Relaxed surfaces of CdSb2 (I4122)

Miller indices refer to the conventional cell with roughly a = 8.7 Å, c = 5.2 Å. A slab's termination, or an adsorbate's site, needn't be the most stable one. Unless it was free, the lattice is the bulk crystal's, which may come from another functional.

A (110) slab with H2O added as an adsorbate (8 Cd, 2 H, 1 O and 16 Sb atoms), relaxed in r2SCAN+rVV10 with the first 17 atoms held:
27
Lattice="5.0401 0 0 0 12.2352 0 0 0 26.6152" pbc="T T F"
Cd 0 0 6.759
Sb 2.112 1.396 7.737
Sb 0.739 4.919 7.694
Sb 4.301 7.317 7.694
Sb 2.928 10.839 7.737
Cd 3.958 3.371 9.152
Cd 1.082 8.864 9.152
Sb 0.645 1.277 10.201
Sb 4.395 10.958 10.201
Sb 1.841 4.868 10.316
Sb 3.199 7.367 10.316
Cd 2.52 0 11.971
Cd 0 6.118 12.144
Sb 4.361 1.25 13.8
Sb 0.679 10.985 13.8
Sb 3.165 4.84 13.915
Sb 1.875 7.395 13.915
Cd 1.403 2.783 14.996
Cd 3.643 9.433 15.002
Sb 4.609 4.787 16.335
Sb 3.236 1.192 16.416
Sb 0.506 7.494 16.424
Sb 1.799 11.012 16.413
Cd 2.373 5.803 17.548
H 2.348 3.152 18.433
H 0.969 3.602 18.908
O 1.903 3.843 18.956

A (110) slab (8 Cd and 16 Sb atoms), relaxed in r2SCAN+rVV10 with the first 17 atoms held:
24
Lattice="5.0401 0 0 0 12.2352 0 0 0 26.6152" pbc="T T F"
Cd 0 0 6.759
Sb 2.112 1.396 7.737
Sb 0.739 4.919 7.694
Sb 4.301 7.317 7.694
Sb 2.928 10.839 7.737
Cd 3.958 3.371 9.152
Cd 1.082 8.864 9.152
Sb 0.645 1.277 10.201
Sb 4.395 10.958 10.201
Sb 1.841 4.868 10.316
Sb 3.199 7.367 10.316
Cd 2.52 0 11.971
Cd 0 6.118 12.144
Sb 4.361 1.25 13.8
Sb 0.679 10.985 13.8
Sb 3.165 4.84 13.915
Sb 1.875 7.395 13.915
Cd 1.435 2.751 14.96
Cd 3.606 9.486 14.952
Sb 3.25 1.204 16.418
Sb 4.629 4.726 16.381
Sb 0.409 7.509 16.381
Sb 1.79 11.03 16.417
Cd 2.521 6.122 17.367
